Relaxed crystal structures

NaCu2SbSe4 (I-42m), relaxed in r2SCAN+rVV10:
{"group": "I-42m", "cell": {"a": 6.055, "c": 10.821}, "sites": [["Cu", "4d", 0, 0.5, 0.25], ["Na", "2a", 0, 0, 0], ["Sb", "2b", 0, 0, 0.5], ["Se", "8i", 0.2326, 0.2326, 0.3535]]}

Li2CuSbS4 (I-42m), relaxed in r2SCAN+rVV10:
{"group": "I-42m", "cell": {"a": 5.383, "c": 11.216}, "sites": [["Li", "4d", 0, 0.5, 0.25], ["Cu", "2a", 0, 0, 0], ["Sb", "2b", 0, 0, 0.5], ["S", "8i", 0.2557, 0.2557, 0.3785]]}

Li2CuSbSe4 (I-42m), relaxed in r2SCAN+rVV10:
{"group": "I-42m", "cell": {"a": 5.673, "c": 11.738}, "sites": [["Li", "4d", 0, 0.5, 0.25], ["Cu", "2a", 0, 0, 0], ["Sb", "2b", 0, 0, 0.5], ["Se", "8i", 0.2586, 0.2586, 0.3765]]}

Li2CuSbSe4 (I-42m), relaxed in PBEsol:
{"group": "I-42m", "cell": {"a": 5.653, "c": 11.741}, "sites": [["Li", "4d", 0, 0.5, 0.25], ["Cu", "2a", 0, 0, 0], ["Sb", "2b", 0, 0, 0.5], ["Se", "8i", 0.2611, 0.2611, 0.3766]]}

KCu2SbSe4 (I-42m), relaxed in r2SCAN+rVV10:
{"group": "I-42m", "cell": {"a": 6.571, "c": 9.529}, "sites": [["Cu", "4d", 0, 0.5, 0.25], ["K", "2a", 0, 0, 0], ["Sb", "2b", 0, 0, 0.5], ["Se", "8i", 0.2129, 0.2129, 0.3358]]}

Cu2AuSbSe4 (I-42m), relaxed in r2SCAN+rVV10:
{"group": "I-42m", "cell": {"a": 5.774, "c": 11.34}, "sites": [["Cu", "4d", 0, 0.5, 0.25], ["Au", "2a", 0, 0, 0], ["Sb", "2b", 0, 0, 0.5], ["Se", "8i", 0.2512, 0.2512, 0.3598]]}

Na2CuSbS4 (I-42m), relaxed in r2SCAN+rVV10:
{"group": "I-42m", "cell": {"a": 5.427, "c": 12.973}, "sites": [["Na", "4d", 0, 0.5, 0.25], ["Cu", "2a", 0, 0, 0], ["Sb", "2b", 0, 0, 0.5], ["S", "8i", 0.2546, 0.2546, 0.3961]]}

NaCu2GeSe4 (I-42m), relaxed in r2SCAN+rVV10:
{"group": "I-42m", "cell": {"a": 6.21, "c": 9.425}, "sites": [["Cu", "4d", 0, 0.5, 0.25], ["Na", "2a", 0, 0, 0], ["Ge", "2b", 0, 0, 0.5], ["Se", "8i", 0.22, 0.22, 0.3558]]}
